Relaxed structures from a DFT study of N in place of O at the 180° domain wall on (110) in polar orthorhombic (Pca21) HfO2

They can include metastable forms and reference structures, such as a clean host or a free molecule. Learned potentials proposed many of the starting structures, and made any amorphous part.

The defect with the wall at one place (Hf72NO143, charge -1), relaxed in r2SCAN+rVV10:
216
Lattice="10.0866 0 0 5.0433 7.2485 0 -0.0003 -2.2164 32.4521" pbc="T T T"
O 2.245 2.006 0.068
O 7.288 2.006 0.068
Hf 7.676 3.92 0.711
Hf 12.719 3.92 0.711
Hf 2.429 0.139 0.831
Hf 7.473 0.139 0.831
O 4.589 2.912 1.027
O 9.632 2.912 1.027
O 6.32 5.592 1.012
O 11.363 5.592 1.013
O 8.837 5.638 1.113
O 13.88 5.638 1.113
O 3.764 0.582 2.433
O 8.807 0.582 2.433
O 7.002 3.28 2.517
O 12.046 3.28 2.517
O 1.246 0.602 2.622
O 6.289 0.602 2.622
Hf 5.049 6.066 2.737
Hf 10.092 6.066 2.736
Hf 5.076 2.305 2.888
Hf 10.12 2.305 2.887
O 4.441 4.239 3.41
O 9.484 4.239 3.41
O 6.936 5.732 3.761
O 11.979 5.732 3.762
Hf 2.547 0.448 4.306
Hf 7.591 0.447 4.306
Hf 7.605 3.942 4.436
Hf 12.648 3.942 4.436
O 3.812 2.11 4.611
O 8.856 2.11 4.611
O 9.428 6.651 4.638
O 14.472 6.651 4.639
O 6.335 2.232 4.694
O 11.379 2.232 4.694
O 1.867 -0.127 6.121
O 6.911 -0.127 6.121
O 3.819 4.296 6.095
O 8.862 4.296 6.095
O 6.34 4.403 6.202
O 11.383 4.403 6.202
Hf 5.074 2.577 6.361
Hf 10.117 2.577 6.361
Hf 5.073 6.077 6.483
Hf 10.117 6.077 6.482
O 4.394 0.77 6.989
O 9.438 0.77 6.989
O 6.918 2.266 7.407
O 11.961 2.265 7.407
Hf 7.597 4.216 7.929
Hf 12.641 4.215 7.93
Hf 2.553 0.466 8.061
Hf 7.597 0.466 8.062
O 8.856 5.89 8.197
O 13.899 5.891 8.197
O 4.389 3.164 8.272
O 9.433 3.164 8.273
O 6.331 6.008 8.301
O 11.375 6.008 8.3
O 3.819 0.81 9.711
O 8.863 0.81 9.711
O 6.909 3.654 9.742
O 11.952 3.655 9.742
O 1.3 0.928 9.82
O 6.343 0.927 9.819
Hf 5.08 6.347 9.984
Hf 10.123 6.347 9.982
Hf 5.077 2.597 10.107
Hf 10.12 2.598 10.108
O 4.395 4.547 10.599
O 9.438 4.547 10.6
O 6.927 6.044 11.017
O 11.97 6.045 11.017
Hf 2.558 0.735 11.558
Hf 7.601 0.736 11.56
Hf 7.597 4.235 11.679
Hf 12.643 4.237 11.68
O 3.816 2.414 11.813
O 8.86 2.415 11.814
O 4.4 -0.304 11.895
O 9.444 -0.303 11.896
O 6.339 2.52 11.913
O 11.383 2.522 11.915
O 3.827 4.589 13.315
O 8.87 4.588 13.319
O 1.869 0.166 13.379
O 6.914 0.166 13.381
O 6.346 4.707 13.401
O 11.392 4.711 13.404
Hf 5.092 2.869 13.607
Hf 10.141 2.871 13.605
Hf 5.079 -0.879 13.734
Hf 10.121 -0.881 13.738
O 4.417 1.078 14.246
O 9.467 1.083 14.25
O 6.978 2.573 14.591
O 12.024 2.577 14.592
Hf 7.614 4.507 15.139
Hf 12.654 4.509 15.146
Hf 2.528 0.752 15.31
Hf 7.581 0.753 15.316
O 3.772 -1.031 15.401
O 8.813 -1.03 15.396
O 4.487 3.532 15.488
O 9.554 3.549 15.493
O 1.252 -1.022 15.58
O 6.286 -1.009 15.582
O 6.32 1.172 16.916
O 11.366 1.202 16.908
O 3.798 1.228 17.004
O 8.84 1.255 17.006
O 7.168 3.846 16.979
O 12.15 3.911 16.993
Hf 4.955 -0.557 17.199
Hf 10 -0.621 17.226
Hf 5.154 2.944 17.342
Hf 10.189 2.906 17.331
O 9.774 4.823 17.944
O 2.857 -0.834 18.086
O 7.904 -0.825 18.065
N 4.829 4.816 18.059
Hf 2.496 1.082 18.741
Hf 7.563 1.086 18.728
Hf 7.702 4.554 18.846
Hf 12.877 4.563 18.834
O 5.581 0.069 19.066
O 10.618 0.143 19.083
O 3.86 2.681 19.089
O 8.906 2.757 19.065
O 11.44 2.815 19.142
O 6.407 2.765 19.173
O 6.423 4.994 20.502
O 11.471 5.001 20.485
O 3.154 0.413 20.562
O 8.208 0.429 20.553
O 8.932 5.01 20.643
Hf 10.187 3.242 20.75
O 13.979 5.01 20.708
Hf 5.127 3.233 20.753
Hf 5.107 -0.541 20.916
Hf 10.147 -0.529 20.913
O 5.726 1.4 21.463
O 10.778 1.41 21.468
O 3.243 2.892 21.821
O 8.297 2.898 21.811
Hf 7.637 4.858 22.326
Hf 12.669 4.863 22.337
Hf 2.574 1.102 22.454
Hf 7.614 1.113 22.452
O 1.318 -0.732 22.661
O 6.364 -0.725 22.664
O 3.845 -0.616 22.742
O 8.883 -0.591 22.743
O 5.806 3.801 22.686
O 10.833 3.818 22.685
O 6.377 1.455 24.151
O 11.419 1.458 24.151
O 3.854 1.562 24.247
O 8.895 1.567 24.249
O 8.31 4.28 24.169
O 13.359 4.284 24.169
Hf 5.112 -0.257 24.384
Hf 10.154 -0.256 24.381
Hf 5.113 3.24 24.505
Hf 10.153 3.241 24.507
O 5.78 5.184 25.045
O 10.826 5.184 25.045
O 3.266 -0.565 25.459
O 8.31 -0.564 25.46
Hf 2.592 1.38 25.955
Hf 7.636 1.38 25.956
Hf 7.63 4.877 26.075
Hf 12.676 4.877 26.077
O 6.366 3.05 26.245
O 11.41 3.05 26.246
O 5.798 0.332 26.327
O 10.841 0.333 26.326
O 3.846 3.157 26.348
O 8.889 3.159 26.348
O 3.278 0.803 27.807
O 8.322 0.804 27.808
O 6.374 5.221 27.753
O 11.418 5.222 27.753
O 8.897 5.343 27.834
O 13.94 5.343 27.834
Hf 5.104 3.512 28.001
Hf 10.148 3.513 28.001
Hf 5.116 -0.242 28.134
Hf 10.159 -0.241 28.134
O 5.77 1.723 28.687
O 10.813 1.723 28.688
O 8.268 3.215 29.037
O 13.311 3.215 29.037
Hf 7.631 5.149 29.551
Hf 12.674 5.149 29.552
Hf 2.614 1.389 29.701
Hf 7.657 1.389 29.701
O 1.372 -0.397 29.824
O 6.416 -0.397 29.825
O 5.705 4.173 29.928
O 10.749 4.174 29.929
O 3.897 -0.378 30.014
O 8.941 -0.378 30.014
O 3.867 1.814 31.334
O 8.91 1.814 31.334
O 6.384 1.86 31.434
O 11.428 1.861 31.434
O 8.117 4.541 31.419
O 13.16 4.541 31.419
Hf 5.233 0.064 31.607
Hf 10.276 0.064 31.607
Hf 5.029 3.534 31.727
Hf 10.072 3.534 31.727
O 0.374 -1.802 32.38
O 5.417 -1.802 32.38

The defect with the wall at one place (Hf72NO143, charge -1), relaxed in r2SCAN+rVV10:
216
Lattice="10.0866 0 0 5.0433 7.2485 0 -0.0003 -2.2164 32.4521" pbc="T T T"
O 2.248 2.007 0.067
O 7.291 2.007 0.067
Hf 7.678 3.92 0.712
Hf 12.721 3.92 0.712
Hf 2.431 0.141 0.832
Hf 7.474 0.141 0.832
O 4.592 2.914 1.026
O 9.635 2.913 1.027
O 6.321 5.593 1.013
O 11.365 5.593 1.014
O 8.838 5.639 1.114
O 13.881 5.639 1.113
O 3.764 0.584 2.433
O 8.807 0.584 2.433
O 7.003 3.281 2.517
O 12.047 3.281 2.517
O 1.246 0.604 2.622
O 6.29 0.604 2.623
Hf 5.049 6.067 2.737
Hf 10.092 6.067 2.737
Hf 5.077 2.307 2.888
Hf 10.12 2.307 2.888
O 4.441 4.241 3.41
O 9.484 4.241 3.41
O 6.936 5.734 3.761
O 11.979 5.734 3.761
Hf 2.547 0.449 4.307
Hf 7.59 0.449 4.307
Hf 7.604 3.944 4.436
Hf 12.647 3.944 4.437
O 3.811 2.112 4.61
O 8.855 2.112 4.61
O 9.428 6.653 4.638
O 14.471 6.653 4.638
O 6.334 2.235 4.694
O 11.378 2.235 4.695
O 1.865 -0.125 6.12
O 6.908 -0.125 6.12
O 3.817 4.298 6.095
O 8.86 4.298 6.095
O 6.338 4.406 6.202
O 11.381 4.406 6.202
Hf 5.072 2.579 6.361
Hf 10.115 2.579 6.361
Hf 5.071 6.079 6.482
Hf 10.114 6.079 6.482
O 4.391 0.772 6.988
O 9.435 0.772 6.987
O 6.915 2.269 7.407
O 11.958 2.268 7.408
Hf 7.594 4.218 7.931
Hf 12.637 4.218 7.932
Hf 2.551 0.469 8.06
Hf 7.594 0.469 8.06
O 8.852 5.893 8.196
O 13.895 5.893 8.195
O 4.387 3.167 8.271
O 9.43 3.168 8.272
O 6.329 6.011 8.3
O 11.372 6.01 8.3
O 3.817 0.813 9.706
O 8.86 0.815 9.705
O 6.903 3.659 9.743
O 11.947 3.657 9.744
O 1.296 0.931 9.822
O 6.338 0.93 9.82
Hf 5.073 6.349 9.981
Hf 10.117 6.349 9.982
Hf 5.072 2.602 10.106
Hf 10.116 2.603 10.109
O 4.383 4.55 10.598
O 9.427 4.55 10.6
O 6.912 6.043 11.022
O 11.955 6.043 11.024
Hf 2.553 0.739 11.556
Hf 7.594 0.742 11.555
Hf 7.592 4.242 11.685
Hf 12.636 4.244 11.688
O 3.808 2.417 11.81
O 8.852 2.421 11.812
O 4.387 -0.31 11.889
O 9.429 -0.305 11.887
O 6.331 2.534 11.915
O 11.373 2.537 11.922
O 8.862 4.589 13.33
O 13.907 4.585 13.32
O 1.86 0.182 13.363
O 6.897 0.185 13.361
O 6.34 4.705 13.43
O 11.389 4.709 13.446
Hf 5.074 2.868 13.602
Hf 10.124 2.876 13.61
Hf 5.072 -0.874 13.735
Hf 10.115 -0.873 13.727
O 4.382 1.069 14.217
O 9.434 1.082 14.217
O 6.924 2.573 14.624
O 11.968 2.574 14.632
Hf 7.595 4.511 15.171
Hf 12.653 4.512 15.189
Hf 2.538 0.766 15.309
Hf 7.585 0.769 15.307
O 3.806 -1.055 15.438
O 8.843 -1.043 15.401
O 1.286 -0.961 15.538
O 6.328 -0.949 15.546
O 4.389 3.453 15.489
O 9.438 3.474 15.514
O 3.802 1.119 16.954
O 8.844 1.117 16.954
O 6.332 1.23 17.021
O 11.38 1.264 17.016
O 6.951 3.905 16.996
O 11.908 3.947 16.993
Hf 5.073 -0.584 17.225
Hf 10.113 -0.64 17.235
Hf 10.094 2.895 17.357
Hf 5.045 2.952 17.372
N 4.411 4.848 17.897
O 9.438 4.865 17.878
O 1.934 -0.885 18.219
O 6.922 -0.876 18.26
Hf 7.588 1.051 18.747
Hf 2.532 1.048 18.75
Hf 7.548 4.535 18.897
Hf 12.658 4.547 18.861
O 8.798 2.757 19.044
O 4.469 0.064 19.137
O 9.533 0.117 19.149
O 3.75 2.694 19.083
O 6.285 2.751 19.223
O 11.314 2.758 19.209
O 2.065 0.43 20.628
O 7.119 0.439 20.629
O 6.318 4.961 20.551
O 8.842 5.008 20.631
O 11.367 4.958 20.556
O 13.887 5.01 20.672
Hf 4.942 3.211 20.803
Hf 10.004 3.216 20.801
Hf 5.163 -0.573 20.921
Hf 10.193 -0.564 20.929
O 4.769 1.342 21.595
O 9.818 1.35 21.606
O 7.945 2.939 21.735
O 12.978 2.933 21.751
Hf 7.557 4.85 22.354
Hf 12.593 4.855 22.358
Hf 2.718 1.065 22.478
Hf 7.762 1.074 22.482
O 3.874 -0.733 22.675
O 8.912 -0.719 22.688
O 5.603 3.837 22.692
O 10.634 3.846 22.694
O 1.353 -0.682 22.781
O 6.397 -0.674 22.782
O 6.433 1.513 24.108
O 11.476 1.511 24.107
O 8.223 4.211 24.182
O 13.271 4.213 24.184
O 3.905 1.533 24.285
O 8.947 1.536 24.29
Hf 5.141 -0.248 24.385
Hf 10.184 -0.248 24.386
Hf 5.111 3.24 24.538
Hf 10.154 3.239 24.54
O 5.739 5.176 25.085
O 10.784 5.175 25.084
O 3.247 -0.576 25.428
O 8.291 -0.575 25.433
Hf 2.6 1.383 25.955
Hf 7.642 1.383 25.957
Hf 7.626 4.875 26.079
Hf 12.672 4.875 26.079
O 5.802 0.341 26.311
O 10.847 0.342 26.312
O 6.372 3.042 26.28
O 11.415 3.041 26.281
O 3.848 3.154 26.36
O 8.891 3.156 26.36
O 3.278 0.796 27.803
O 8.322 0.797 27.804
O 6.376 5.23 27.76
O 11.42 5.231 27.759
O 8.9 5.344 27.834
O 13.943 5.344 27.834
Hf 5.109 3.515 28.008
Hf 10.152 3.515 28.007
Hf 5.121 -0.241 28.133
Hf 10.165 -0.24 28.133
O 5.766 1.717 28.693
O 10.809 1.718 28.693
O 8.267 3.215 29.039
O 13.31 3.215 29.039
Hf 7.636 5.151 29.552
Hf 12.679 5.151 29.553
Hf 2.617 1.388 29.701
Hf 7.66 1.389 29.702
O 1.377 -0.397 29.827
O 6.42 -0.397 29.828
O 5.709 4.174 29.932
O 10.752 4.174 29.932
O 3.904 -0.377 30.01
O 8.947 -0.377 30.01
O 3.87 1.814 31.334
O 8.913 1.814 31.334
O 6.388 1.861 31.434
O 11.431 1.861 31.434
O 8.121 4.543 31.42
O 13.164 4.543 31.42
Hf 5.236 0.065 31.608
Hf 10.279 0.065 31.608
Hf 5.031 3.534 31.73
Hf 10.075 3.534 31.73
O 0.377 -1.801 32.382
O 5.42 -1.801 32.382
